Relaxed structures: Fm-3m CaS(100) on Pnnm FeSe2(101)

2 cells of CaS(100) on 1 of FeSe2(101), with [010] along [010]; the film is strained by +4.8% and +1.1% in the plane and −0.9% along its normal. The learned potential PET-MAD placed the film on the substrate, for up to three pairs of terminations. DFT then relaxed up to 6 Å on each side of the interface, with the rest of the substrate held and the rest of the film rigid, and the same atoms of each slab alone.

The interface (14 Ca, 16 Fe, 14 S and 32 Se atoms), relaxed in r2SCAN+rVV10:
76
Lattice="5.745 0 0 0 5.9593 0 0 0 53.76" pbc="T T F"
Se 2.106 2.134 6.596
Se 0.755 5.115 6.594
Fe 2.791 0.012 7.32
Fe 0.078 2.991 7.318
Se 4.98 0.79 7.695
Se 3.631 3.77 7.693
Se 2.111 0.094 9.444
Se 0.758 3.074 9.443
Fe 0.002 0.926 10.005
Fe 2.87 3.907 10.005
Se 3.629 1.742 10.618
Se 4.986 4.72 10.619
Se 0.75 0.949 12.253
Se 2.122 3.929 12.253
Fe 2.873 1.764 12.863
Fe 0 4.744 12.863
Se 4.995 2.579 13.473
Se 3.623 5.559 13.473
Se 2.122 1.788 15.112
Se 0.75 4.768 15.112
Fe 0 2.603 15.722
Fe 2.873 5.583 15.722
Se 4.995 0.439 16.332
Se 3.623 3.418 16.332
Se 0.75 2.627 17.971
Se 2.122 5.607 17.971
Fe 0 0.463 18.581
Fe 2.873 3.442 18.581
Se 3.623 1.278 19.191
Se 4.995 4.257 19.191
Se 0.75 0.487 20.83
Se 2.122 3.466 20.83
Fe 2.873 1.302 21.44
Fe 0 4.281 21.44
Se 4.995 2.117 22.05
Se 3.623 5.096 22.05
Se 2.118 1.315 23.688
Se 0.755 4.294 23.687
Fe 5.743 2.123 24.291
Fe 2.875 5.103 24.291
Se 3.618 2.961 24.889
Se 5 5.941 24.889
Se 0.764 2.186 26.575
Se 2.11 5.165 26.575
Fe 5.693 0.005 27.071
Fe 2.926 2.985 27.07
Se 3.616 0.854 27.653
Se 5.002 3.834 27.653
S 0.06 0.231 30.215
S 2.812 3.21 30.215
Ca 2.864 0.163 30.349
Ca 0.007 3.142 30.35
Ca 0.007 0.189 33.069
S 2.884 0.195 33.104
Ca 2.863 3.169 33.069
S 5.731 3.174 33.104
Ca 2.871 0.191 35.896
S 5.744 0.191 35.896
S 2.871 3.171 35.896
Ca 5.744 3.171 35.896
S 2.871 0.191 38.714
Ca 5.744 0.191 38.714
Ca 2.871 3.171 38.714
S 5.744 3.171 38.714
Ca 2.871 0.191 41.531
S 5.744 0.191 41.531
S 2.871 3.171 41.531
Ca 5.744 3.171 41.531
S 2.871 0.191 44.332
S 5.743 3.171 44.332
Ca 0 0.192 44.364
Ca 2.873 3.172 44.364
Ca 2.873 0.19 47.088
Ca 0.001 3.169 47.088
S 0 0.192 47.175
S 2.873 3.171 47.175

The strained slab of Fm-3m CaS(100) alone (14 Ca and 14 S atoms), relaxed in r2SCAN+rVV10:
28
Lattice="5.745 0 0 0 5.9593 0 0 0 30.24" pbc="T T F"
Ca 2.872 0.173 6.745
S 5.744 0.171 6.659
S 2.871 3.149 6.659
Ca -0.001 3.151 6.746
S 2.869 0.171 9.5
Ca 5.742 0.167 9.47
Ca 2.871 3.147 9.469
S 5.742 3.151 9.502
Ca 2.87 0.171 12.302
S 5.742 0.171 12.302
S 2.87 3.15 12.302
Ca 5.742 3.15 12.302
S 2.87 0.171 15.12
Ca 5.742 0.171 15.12
Ca 2.87 3.15 15.12
S 5.742 3.15 15.12
Ca 2.87 0.171 17.937
S 5.742 0.171 17.937
S 2.87 3.15 17.937
Ca 5.742 3.15 17.937
S 2.87 0.171 20.738
S 5.742 3.15 20.738
Ca 5.744 0.171 20.77
Ca 2.871 3.151 20.77
Ca 2.872 0.169 23.494
Ca 0 3.148 23.494
S 5.744 0.171 23.582
S 2.871 3.151 23.582
